Relaxed structures from a DFT study of SiBr2Cl2 adsorbed on Si-terminated C54-TiSi2(111)

They can include metastable forms and reference structures, such as a clean host or a free molecule. Learned potentials proposed many of the starting structures, and made any amorphous part.

A slab (Br2Cl2Si49Ti24), relaxed in rev-vdW-DF2 with the first 30 atoms held:
77
Lattice="11.8869 0 0 -3.2621 11.4608 0 0 0 25" pbc="T T F"
Si 0.07 2.651 6
Si 6.014 2.651 6
Si 2.945 6.471 6
Si 8.889 6.471 6
Si -0.123 10.292 6
Si 5.82 10.292 6
Si 3.042 1.896 6.934
Si 8.986 1.896 6.934
Si -0.026 5.716 6.934
Si 5.917 5.716 6.934
Si 2.849 9.536 6.934
Si 8.792 9.536 6.934
Ti 5.072 0.384 7.256
Ti 11.016 0.384 7.256
Ti 2.004 4.204 7.256
Ti 7.947 4.204 7.256
Ti -1.065 8.024 7.256
Ti 4.879 8.024 7.256
Ti -0.968 3.448 8.19
Ti 4.975 3.448 8.19
Ti 1.907 7.269 8.19
Ti 7.85 7.269 8.19
Ti -1.162 11.089 8.19
Ti 4.782 11.089 8.19
Si 1.062 1.936 8.512
Si 7.005 1.936 8.512
Si 3.937 5.757 8.512
Si 9.88 5.757 8.512
Si 0.868 9.577 8.512
Si 6.812 9.577 8.512
Si 3.998 1.211 9.458
Si 9.94 1.212 9.458
Si 0.928 5.031 9.459
Si 6.872 5.031 9.458
Si -2.141 8.853 9.457
Si 3.804 8.851 9.459
Si 2.92 3.453 9.736
Si 8.864 3.454 9.735
Si -0.149 7.273 9.736
Si 5.795 7.273 9.736
Si 2.727 11.093 9.735
Si 8.669 11.094 9.733
Si -0.05 2.702 10.539
Si 5.895 2.703 10.539
Si 2.826 6.523 10.541
Si 8.768 6.522 10.533
Si -0.243 10.343 10.535
Si 5.7 10.344 10.538
Ti 1.992 1.184 11.129
Ti 7.935 1.185 11.127
Ti -1.077 5.005 11.131
Ti 4.867 5.004 11.127
Ti 1.798 8.826 11.13
Ti 7.742 8.824 11.127
Ti 4.928 0.453 11.899
Ti 10.867 0.451 11.898
Ti 1.857 4.271 11.901
Ti 7.798 4.271 11.899
Ti -1.211 8.092 11.901
Ti 4.73 8.091 11.899
Si 3.807 2.752 12.265
Si 9.748 2.752 12.264
Si 0.741 6.572 12.26
Si 6.678 6.573 12.265
Si -2.328 10.392 12.25
Si 3.614 10.393 12.264
Si 0.197 2.611 12.897
Si 6.143 2.609 12.899
Si 3.076 6.429 12.902
Si 9.013 6.427 12.889
Si 5.95 10.246 12.898
Si 0.004 10.258 12.892
Br 7.42 8.389 15.899
Cl -1.004 8.174 16.028
Br -2.403 11.353 16.013
Si -2.601 9.263 16.696
Cl 9.254 9.209 18.734

A slab (Br2Cl2Si49Ti24), relaxed in rev-vdW-DF2 with the first 30 atoms held:
77
Lattice="11.8869 0 0 -3.2621 11.4608 0 0 0 25" pbc="T T F"
Si 0.07 2.651 6
Si 6.014 2.651 6
Si 2.945 6.471 6
Si 8.889 6.471 6
Si -0.123 10.292 6
Si 5.82 10.292 6
Si 3.042 1.896 6.934
Si 8.986 1.896 6.934
Si -0.026 5.716 6.934
Si 5.917 5.716 6.934
Si 2.849 9.536 6.934
Si 8.792 9.536 6.934
Ti 5.072 0.384 7.256
Ti 11.016 0.384 7.256
Ti 2.004 4.204 7.256
Ti 7.947 4.204 7.256
Ti -1.065 8.024 7.256
Ti 4.879 8.024 7.256
Ti -0.968 3.448 8.19
Ti 4.975 3.448 8.19
Ti 1.907 7.269 8.19
Ti 7.85 7.269 8.19
Ti -1.162 11.089 8.19
Ti 4.782 11.089 8.19
Si 1.062 1.936 8.512
Si 7.005 1.936 8.512
Si 3.937 5.757 8.512
Si 9.88 5.757 8.512
Si 0.868 9.577 8.512
Si 6.812 9.577 8.512
Si 3.998 1.211 9.458
Si 9.941 1.211 9.459
Si 0.928 5.031 9.457
Si 6.873 5.031 9.459
Si -2.14 8.852 9.458
Si 3.804 8.851 9.458
Si 2.92 3.453 9.736
Si 8.864 3.452 9.735
Si -0.147 7.272 9.734
Si 5.795 7.273 9.736
Si 2.727 11.092 9.736
Si 8.67 11.094 9.737
Si -0.049 2.703 10.54
Si 5.895 2.703 10.539
Si 2.825 6.522 10.537
Si 8.768 6.523 10.535
Si -0.244 10.344 10.535
Si 5.701 10.342 10.54
Ti 1.993 1.185 11.128
Ti 7.936 1.183 11.128
Ti -1.078 5.004 11.125
Ti 4.867 5.004 11.128
Ti 1.798 8.824 11.124
Ti 7.743 8.825 11.13
Ti 10.867 0.45 11.902
Ti 4.926 0.452 11.899
Ti 1.857 4.27 11.899
Ti 7.8 4.269 11.9
Ti -1.213 8.093 11.896
Ti 4.73 8.09 11.9
Si 3.806 2.752 12.264
Si 9.752 2.752 12.264
Si 0.738 6.573 12.254
Si 6.681 6.572 12.265
Si -2.33 10.394 12.266
Si 3.61 10.391 12.266
Si 0.201 2.607 12.901
Si 6.142 2.608 12.899
Si 3.072 6.428 12.896
Si 9.018 6.424 12.892
Si 5.948 10.247 12.9
Si 0.006 10.252 12.893
Br -0.15 5.48 15.845
Br 1.748 8.56 15.898
Cl -1.717 8.569 16.073
Si -0.055 7.532 16.655
Cl 0.008 7.463 18.693

A slab (Br2Cl2Si49Ti24), relaxed in rev-vdW-DF2 with the first 30 atoms held:
77
Lattice="11.8869 0 0 -3.2621 11.4608 0 0 0 25" pbc="T T F"
Si 0.07 2.651 6
Si 6.014 2.651 6
Si 2.945 6.471 6
Si 8.889 6.471 6
Si -0.123 10.292 6
Si 5.82 10.292 6
Si 3.042 1.896 6.934
Si 8.986 1.896 6.934
Si -0.026 5.716 6.934
Si 5.917 5.716 6.934
Si 2.849 9.536 6.934
Si 8.792 9.536 6.934
Ti 5.072 0.384 7.256
Ti 11.016 0.384 7.256
Ti 2.004 4.204 7.256
Ti 7.947 4.204 7.256
Ti -1.065 8.024 7.256
Ti 4.879 8.024 7.256
Ti -0.968 3.448 8.19
Ti 4.975 3.448 8.19
Ti 1.907 7.269 8.19
Ti 7.85 7.269 8.19
Ti -1.162 11.089 8.19
Ti 4.782 11.089 8.19
Si 1.062 1.936 8.512
Si 7.005 1.936 8.512
Si 3.937 5.757 8.512
Si 9.88 5.757 8.512
Si 0.868 9.577 8.512
Si 6.812 9.577 8.512
Si 3.997 1.211 9.459
Si 9.941 1.211 9.458
Si 0.926 5.033 9.458
Si 6.872 5.031 9.459
Si -2.14 8.852 9.458
Si 3.804 8.851 9.458
Si 2.918 3.454 9.736
Si 8.864 3.453 9.737
Si -0.148 7.274 9.735
Si 5.795 7.273 9.734
Si 2.726 11.093 9.736
Si 8.67 11.093 9.734
Si -0.05 2.703 10.529
Si 5.896 2.705 10.542
Si 2.823 6.522 10.531
Si 8.769 6.523 10.538
Si -0.243 10.343 10.54
Si 5.701 10.343 10.539
Ti 1.991 1.185 11.132
Ti 7.936 1.184 11.128
Ti -1.077 5.004 11.129
Ti 4.866 5.007 11.131
Ti 1.799 8.825 11.13
Ti 7.742 8.825 11.127
Ti 4.926 0.448 11.902
Ti 10.867 0.449 11.899
Ti 1.859 4.273 11.906
Ti 7.798 4.271 11.901
Ti -1.215 8.091 11.898
Ti 4.736 8.096 11.897
Si 3.814 2.75 12.248
Si 9.743 2.752 12.268
Si 0.737 6.573 12.257
Si 6.681 6.573 12.264
Si -2.331 10.392 12.262
Si 3.614 10.392 12.265
Si 0.191 2.604 12.882
Si 6.146 2.606 12.904
Si 3.07 6.449 12.885
Si 9.017 6.427 12.899
Si 0.005 10.247 12.9
Si 5.949 10.25 12.899
Cl -1.097 4.698 15.844
Br 2.327 4.12 15.887
Br 0.97 7.473 16.081
Si 0.66 5.362 16.647
Cl 0.569 5.203 18.678

A slab (Br2Cl2Si49Ti24), relaxed in rev-vdW-DF2 with the first 30 atoms held:
77
Lattice="11.8869 0 0 -3.2621 11.4608 0 0 0 25" pbc="T T F"
Si 0.07 2.651 6
Si 6.014 2.651 6
Si 2.945 6.471 6
Si 8.889 6.471 6
Si -0.123 10.292 6
Si 5.82 10.292 6
Si 3.042 1.896 6.934
Si 8.986 1.896 6.934
Si -0.026 5.716 6.934
Si 5.917 5.716 6.934
Si 2.849 9.536 6.934
Si 8.792 9.536 6.934
Ti 5.072 0.384 7.256
Ti 11.016 0.384 7.256
Ti 2.004 4.204 7.256
Ti 7.947 4.204 7.256
Ti -1.065 8.024 7.256
Ti 4.879 8.024 7.256
Ti -0.968 3.448 8.19
Ti 4.975 3.448 8.19
Ti 1.907 7.269 8.19
Ti 7.85 7.269 8.19
Ti -1.162 11.089 8.19
Ti 4.782 11.089 8.19
Si 1.062 1.936 8.512
Si 7.005 1.936 8.512
Si 3.937 5.757 8.512
Si 9.88 5.757 8.512
Si 0.868 9.577 8.512
Si 6.812 9.577 8.512
Si 3.997 1.212 9.458
Si 9.941 1.21 9.458
Si 0.929 5.031 9.459
Si 6.873 5.031 9.458
Si -2.14 8.851 9.459
Si 3.804 8.851 9.457
Si 2.92 3.453 9.737
Si 8.864 3.452 9.736
Si -0.149 7.272 9.735
Si 5.795 7.273 9.736
Si 2.728 11.093 9.735
Si 8.67 11.094 9.736
Si -0.049 2.702 10.54
Si 5.893 2.704 10.535
Si 2.826 6.523 10.54
Si 8.77 6.523 10.539
Si -0.245 10.344 10.532
Si 5.7 10.343 10.538
Ti 1.993 1.184 11.13
Ti 7.935 1.184 11.126
Ti -1.076 5.004 11.128
Ti 4.868 5.005 11.128
Ti 1.796 8.824 11.124
Ti 7.742 8.824 11.129
Ti 10.867 0.45 11.901
Ti 4.924 0.452 11.896
Ti 1.855 4.27 11.902
Ti 7.801 4.272 11.899
Ti -1.212 8.089 11.899
Ti 4.732 8.09 11.899
Si 3.807 2.754 12.265
Si 9.748 2.751 12.266
Si 0.74 6.572 12.263
Si 6.681 6.572 12.264
Si -2.332 10.392 12.266
Si 3.612 10.393 12.253
Si 0.198 2.606 12.901
Si 6.142 2.612 12.893
Si 3.076 6.426 12.901
Si 9.017 6.429 12.899
Si 0.005 10.242 12.888
Si 5.945 10.249 12.898
Br 2.612 9.222 15.823
Cl 7.66 0.737 15.903
Br 4.202 0.96 16.089
Si 2.738 11.266 16.649
Cl 2.887 11.178 18.681

A slab (Br2Cl2Si49Ti24), relaxed in rev-vdW-DF2 with the first 30 atoms held:
77
Lattice="11.8869 0 0 -3.2621 11.4608 0 0 0 25" pbc="T T F"
Si 0.07 2.651 6
Si 6.014 2.651 6
Si 2.945 6.471 6
Si 8.889 6.471 6
Si -0.123 10.292 6
Si 5.82 10.292 6
Si 3.042 1.896 6.934
Si 8.986 1.896 6.934
Si -0.026 5.716 6.934
Si 5.917 5.716 6.934
Si 2.849 9.536 6.934
Si 8.792 9.536 6.934
Ti 5.072 0.384 7.256
Ti 11.016 0.384 7.256
Ti 2.004 4.204 7.256
Ti 7.947 4.204 7.256
Ti -1.065 8.024 7.256
Ti 4.879 8.024 7.256
Ti -0.968 3.448 8.19
Ti 4.975 3.448 8.19
Ti 1.907 7.269 8.19
Ti 7.85 7.269 8.19
Ti -1.162 11.089 8.19
Ti 4.782 11.089 8.19
Si 1.062 1.936 8.512
Si 7.005 1.936 8.512
Si 3.937 5.757 8.512
Si 9.88 5.757 8.512
Si 0.868 9.577 8.512
Si 6.812 9.577 8.512
Si 3.996 1.211 9.459
Si 9.941 1.211 9.458
Si 0.927 5.033 9.458
Si 6.872 5.031 9.459
Si -2.141 8.853 9.458
Si 3.804 8.851 9.458
Si 2.919 3.454 9.737
Si 8.864 3.453 9.736
Si -0.149 7.274 9.734
Si 5.796 7.273 9.735
Si 2.726 11.093 9.736
Si 8.67 11.094 9.735
Si -0.05 2.703 10.53
Si 5.895 2.704 10.541
Si 2.825 6.523 10.533
Si 8.769 6.523 10.538
Si -0.244 10.343 10.54
Si 5.701 10.343 10.539
Ti 1.991 1.185 11.132
Ti 7.935 1.184 11.127
Ti -1.077 5.004 11.129
Ti 4.867 5.007 11.131
Ti 1.799 8.825 11.13
Ti 7.742 8.825 11.127
Ti 4.926 0.449 11.901
Ti 10.866 0.449 11.899
Ti 1.858 4.272 11.905
Ti 7.798 4.27 11.9
Ti -1.214 8.091 11.899
Ti 4.736 8.095 11.898
Si 0.741 6.573 12.25
Si 3.812 2.75 12.254
Si 9.744 2.752 12.265
Si 6.682 6.573 12.265
Si -2.332 10.392 12.263
Si 3.613 10.392 12.265
Si 0.192 2.602 12.882
Si 6.145 2.606 12.903
Si 3.072 6.444 12.889
Si 9.018 6.425 12.898
Si 5.949 10.249 12.9
Si 0.004 10.251 12.898
Cl -1.262 4.522 15.845
Br 2.192 4.174 15.949
Br 0.615 7.432 16.006
Si 0.437 5.327 16.645
Cl 0.326 5.232 18.679
